Relaxed structures: Fm-3m GeTe(100) on Fm-3m SrO(100)

4 cells of GeTe(100) on 5 of SrO(100), with [01-1] along [01-3]; the film is strained by −3.2% and −3.2% in the plane and −0.1% along its normal. The learned potential PET-MAD placed the film on the substrate, for up to three pairs of terminations. DFT then relaxed up to 6 Å on each side of the interface, with the rest of the substrate held and the rest of the film rigid, and the same atoms of each slab alone.

The strained slab of Fm-3m GeTe(100) alone (32 Ge and 32 Te atoms), relaxed in r2SCAN+rVV10:
64
Lattice="3.6408 7.2816 0 -7.2816 3.6408 0 0 0 34.56" pbc="T T F"
Te 1.194 2.983 6.777
Te -2.447 4.804 6.777
Te 3.014 6.624 6.777
Te -0.627 8.444 6.777
Ge -1.577 2.075 7.114
Ge -5.218 3.896 7.114
Ge 0.243 5.716 7.113
Ge -3.398 7.537 7.113
Ge 1.177 2.975 9.658
Ge -2.464 4.795 9.658
Ge 2.998 6.616 9.658
Ge -0.643 8.436 9.658
Te -1.524 2.062 9.871
Te -5.165 3.882 9.871
Te 0.296 5.703 9.871
Te -3.345 7.523 9.871
Ge -1.531 2.07 12.825
Te 1.2 2.98 12.825
Ge -5.172 3.89 12.825
Te -2.441 4.801 12.825
Ge 0.29 5.711 12.825
Te 3.02 6.621 12.825
Ge -3.351 7.531 12.825
Te -0.621 8.441 12.825
Te -1.531 2.07 15.796
Ge 1.2 2.98 15.796
Te -5.172 3.89 15.796
Ge -2.441 4.801 15.796
Te 0.29 5.711 15.796
Ge 3.02 6.621 15.796
Te -3.351 7.531 15.796
Ge -0.621 8.441 15.796
Ge -1.531 2.07 18.767
Te 1.2 2.98 18.767
Ge -5.172 3.89 18.767
Te -2.441 4.801 18.767
Ge 0.29 5.711 18.767
Te 3.02 6.621 18.767
Ge -3.351 7.531 18.767
Te -0.621 8.441 18.767
Te -1.531 2.07 21.738
Ge 1.2 2.98 21.738
Te -5.172 3.89 21.738
Ge -2.441 4.801 21.738
Te 0.29 5.711 21.738
Ge 3.02 6.621 21.738
Te -3.351 7.531 21.738
Ge -0.621 8.441 21.738
Te 1.236 2.959 24.717
Te -2.405 4.779 24.717
Te 3.056 6.599 24.717
Te -0.585 8.42 24.717
Ge -1.576 2.093 24.863
Ge -5.217 3.913 24.863
Ge 0.245 5.733 24.863
Ge -3.396 7.554 24.863
Ge 1.088 3.043 27.497
Ge -2.553 4.863 27.497
Ge 2.908 6.684 27.497
Ge -0.732 8.504 27.497
Te -1.474 2.031 27.728
Te -5.115 3.852 27.728
Te 0.347 5.672 27.728
Te -3.294 7.492 27.728
